Relaxed structures from a DFT study of gaseous RuCpMe; name: (cyclopentadienyl)(methyl)ruthenium

They can include metastable forms and fragments. An ion may have rearranged or come apart. Learned potentials proposed many of the starting structures.

The neutral form of RuCpMe (6 C, 8 H and 1 Ru atoms, singlet), relaxed in ωB97X-D3(BJ):
15
pbc="F F F"
Ru -0.143 0.671 0.352
C 1.728 -0.276 0.01
C 1.566 0.64 -1.069
C 0.324 0.334 -1.695
C -0.249 -0.835 -1.067
C 0.632 -1.218 0.003
H 2.557 -0.28 0.72
H 2.232 1.463 -1.324
H -0.121 0.882 -2.526
H -1.166 -1.341 -1.366
H 0.512 -2.069 0.672
C -1.74 0.477 1.621
H -1.379 0.785 2.628
H -2.275 -0.48 1.732
H -2.48 1.248 1.31

The cation of RuCpMe (6 C, 8 H and 1 Ru atoms, charge +1, doublet), relaxed in ωB97X-D3(BJ):
15
pbc="F F F"
Ru 0.935 -0.061 0.149
C -0.907 -0.144 -0.839
C -0.423 -1.507 -0.752
C -0.393 -1.894 0.612
C -0.715 -0.753 1.391
C -1.09 0.327 0.502
H -1.117 0.402 -1.758
H -0.165 -2.14 -1.603
H -0.049 -2.856 0.997
H -0.719 -0.703 2.481
H -1.465 1.305 0.805
C 1.395 1.779 -0.434
H 1.91 2.166 0.474
H 2.139 1.566 -1.235
H 0.662 2.514 -0.79

The anion of RuCpMe (6 C, 8 H and 1 Ru atoms, charge -1, doublet), relaxed in ωB97X-D3(BJ):
15
pbc="F F F"
Ru -0.235 0.687 0.445
C 0.49 0.44 -1.712
C -0.116 -0.73 -1.146
C 0.709 -1.163 -0.027
C 1.816 -0.255 0.08
C 1.64 0.757 -0.919
H 0.135 0.999 -2.579
H -0.977 -1.266 -1.551
H 0.575 -2.081 0.549
H 2.635 -0.314 0.798
H 2.304 1.61 -1.078
C -1.98 0.36 1.605
H -1.768 0.459 2.694
H -2.47 -0.626 1.476
H -2.757 1.123 1.366
